Relaxed surfaces of Ca2La6YNi3N9 (C2/m)

Miller indices refer to the conventional cell with roughly a = 15.7 Å, b = 5.2 Å, c = 8.6 Å, beta = 89.8°. A slab's termination, or an adsorbate's site, needn't be the most stable one. Unless it was free, the lattice is the bulk crystal's, which may come from another functional.

A (100) slab (4 Ca, 12 La, 18 N, 6 Ni and 2 Y atoms, net moment 4.1 μB), relaxed in r2SCAN:
42
Lattice="5.2176 0 0 0 8.6235 0 0 0 28.7741" pbc="T T F"
Ni 2.609 0 7.797
La 0 1.843 7.941
La 2.609 4.329 7.855
N 2.609 1.837 7.989
Ca 0 6.681 8.04
N 2.609 6.848 7.966
N 0 4.204 8.106
N 0 1.872 10.405
N 2.609 4.329 10.376
La 2.609 6.84 10.439
La 2.609 1.801 10.528
Y 0 4.331 10.478
N 0 6.725 10.473
Ni 0 8.615 10.461
Ca 0 1.897 13.028
N 0 4.424 12.987
Ni 2.609 0.038 13.102
N 2.609 1.863 13.088
La 2.609 4.319 13.096
La 0 6.883 13.092
N 2.609 6.86 13.14
N 0 1.749 15.634
La 2.609 1.726 15.682
La 0 4.29 15.678
N 0 6.747 15.686
Ca 2.609 6.713 15.746
Ni 0 8.571 15.672
N 2.609 4.185 15.788
La 0 6.809 18.246
La 0 1.77 18.335
N 2.609 1.885 18.301
Y 2.609 4.278 18.296
Ni 2.609 8.618 18.313
N 0 4.28 18.398
N 2.609 6.737 18.369
Ca 2.609 1.929 20.734
N 2.609 4.405 20.668
N 0 1.761 20.808
N 0 6.772 20.785
La 2.609 6.766 20.833
La 0 4.28 20.919
Ni 0 8.609 20.977

A (010) slab (8 Ca, 24 La, 36 N, 12 Ni and 4 Y atoms, net moment 8.2 μB), relaxed in r2SCAN:
84
Lattice="8.6235 0 0 -0.0285 15.6761 0 0 0 23.4664" pbc="T T F"
La 4.254 5.154 7.827
Ni 8.576 5.205 7.76
Ni 0.019 10.471 7.76
La 4.341 10.522 7.827
Ni 0 0 7.907
La 6.773 2.562 7.911
N 1.738 5.171 7.91
N 6.75 5.218 7.907
La 6.728 7.774 7.858
La 1.867 7.902 7.858
N 1.845 10.458 7.907
N 6.857 10.505 7.91
La 1.822 13.114 7.911
Ca 1.954 2.508 8.008
N 4.297 7.838 7.987
Ca 6.641 13.168 8.008
N 1.837 0.025 8.071
Y 4.312 0 8.134
N 4.422 2.456 8.061
N 4.173 13.22 8.061
N 6.758 15.651 8.071
N 4.164 5.303 10.229
N 4.431 10.373 10.229
Ni -0.014 7.838 10.283
Y 4.297 7.838 10.328
N 6.702 7.811 10.258
N 1.893 7.865 10.258
Ni 0.012 2.606 10.437
N 6.8 2.618 10.366
La 1.682 5.196 10.412
Ca 6.718 5.246 10.364
Ca 1.877 10.43 10.364
La 6.913 10.48 10.412
N 1.795 13.059 10.366
Ni 8.583 13.07 10.437
N 4.312 0 10.474
N 1.839 2.613 10.507
La 4.316 2.637 10.529
La 4.279 13.039 10.529
N 6.756 13.063 10.507
La 1.767 0.064 10.587
La 6.828 15.612 10.587
La 4.293 5.201 12.938
La 6.842 7.774 12.879
La 1.753 7.902 12.879
La 4.302 10.475 12.938
N 6.771 5.225 12.96
Ni 8.598 5.232 13.029
N 4.297 7.838 12.992
Ni -0.003 10.444 13.029
N 1.824 10.451 12.96
Y 4.312 0 13.138
Ca 1.892 2.592 13.102
La 6.927 2.642 13.055
N 1.809 5.221 13.101
N 6.786 10.456 13.101
La 1.668 13.034 13.055
Ca 6.703 13.084 13.102
Ni 0 0 13.183
N 1.907 0.027 13.208
N 4.446 2.535 13.238
N 4.149 13.141 13.238
N 6.688 15.649 13.208
Y 4.297 7.838 15.333
N 4.187 5.382 15.405
N 6.773 7.813 15.396
N 1.822 7.863 15.396
N 4.408 10.294 15.405
N 4.312 0 15.48
Ca 6.656 5.33 15.459
Ca 1.939 10.346 15.459
La 1.882 0.064 15.608
N 1.859 2.62 15.559
La 4.355 2.684 15.639
N 6.871 2.667 15.557
La 1.836 5.276 15.556
Ni -0.014 7.838 15.559
La 6.759 10.4 15.556
N 1.724 13.009 15.557
La 4.24 12.992 15.639
N 6.736 13.056 15.559
La 6.713 15.612 15.608
Ni 0.034 2.633 15.707
Ni 8.561 13.043 15.707
